Relaxed structures: Si0.6875Ge0.1875Sn0.125/Si0.1875Ge0.8125 on Ge(001)

Each layer is strained to the substrate's lattice, and an alloy is one quasirandom cell.

A superlattice of the two layers (Ge47Si43Sn6), relaxed in r2SCAN:
96
Lattice="7.9903 0 0 0 7.9903 0 0 0 33.4192" pbc="T T T"
Si 7.868 4.02 0.56
Si 4.115 3.983 0.673
Ge 0.011 7.947 0.722
Si 3.989 0.001 0.777
Sn 1.944 4.012 2.046
Si 6.047 4 2.031
Si 2 7.954 2.131
Si 5.994 7.975 2.065
Si 6.129 1.988 3.325
Si 5.996 5.992 3.397
Si 1.842 1.889 3.472
Si 2.006 6.075 3.566
Sn 4.03 2.071 4.758
Si 4.051 5.934 4.772
Si 7.929 1.954 4.867
Ge 7.942 6.029 4.877
Si 7.891 3.967 6.162
Si 4.111 4.12 6.226
Si 7.926 0.023 6.308
Sn 4.041 7.893 6.385
Sn 1.993 4.014 7.635
Ge 6.016 4.017 7.683
Ge 1.858 7.984 7.772
Si 6.127 7.989 7.811
Si 6.016 1.985 9.087
Si 6.037 6.021 9.102
Ge 1.985 1.952 9.213
Ge 1.964 6.048 9.233
Si 4.067 1.966 10.475
Si 7.927 2.02 10.506
Si 4.066 6.03 10.477
Si 7.927 5.973 10.503
Si 4.127 3.994 11.741
Si 7.865 4.015 11.787
Si 4.033 0.008 11.866
Ge 7.955 7.969 11.858
Sn 2.006 4.007 13.193
Si 5.992 4.017 13.197
Si 2.013 7.977 13.188
Si 5.977 7.982 13.239
Si 6.086 2.007 14.488
Si 1.89 1.865 14.585
Si 5.956 5.998 14.575
Si 2.04 6.121 14.648
Si 7.955 1.967 15.928
Ge 7.979 6.024 15.931
Sn 4.018 1.977 15.982
Si 4.009 6.03 15.979
Ge 0.004 3.971 17.294
Ge 7.932 0.025 17.374
Ge 3.985 4.121 17.416
Ge 4.048 7.877 17.492
Ge 1.966 0.011 18.797
Ge 1.964 3.988 18.782
Ge 6.023 4.042 18.77
Si 6.022 7.944 18.835
Ge 5.999 1.983 20.139
Si 1.988 2.006 20.159
Ge 1.949 5.987 20.197
Si 6.039 6.006 20.179
Ge 3.973 2.005 21.523
Ge 4.026 5.986 21.515
Ge 0.019 2.003 21.568
Ge 7.954 5.988 21.628
Si 7.988 0.012 22.946
Ge 3.995 7.989 22.928
Ge 4.023 3.996 22.953
Si 7.961 3.983 22.969
Ge 6.019 0.008 24.322
Ge 1.969 3.993 24.323
Si 6.019 3.986 24.322
Ge 1.968 7.988 24.32
Ge 1.986 1.994 25.741
Ge 6.002 2.025 25.716
Ge 1.984 5.99 25.735
Ge 6.006 5.962 25.71
Ge 4.004 1.997 27.124
Ge 3.996 5.985 27.124
Ge 7.979 1.998 27.162
Ge 7.988 5.984 27.16
Ge 3.995 3.986 28.54
Ge 4.016 7.989 28.537
Ge 7.988 3.991 28.583
Ge 7.967 7.984 28.576
Si 5.975 7.961 29.924
Ge 2.013 0.025 29.97
Ge 2.015 3.959 29.979
Ge 5.972 4.013 29.982
Ge 5.978 1.931 31.314
Si 5.963 6.045 31.298
Si 2.011 1.991 31.371
Ge 2.025 5.987 31.356
Ge 0.005 1.979 32.713
Ge 7.939 5.999 32.652
Ge 3.99 1.966 32.765
Ge 4.045 6.014 32.775
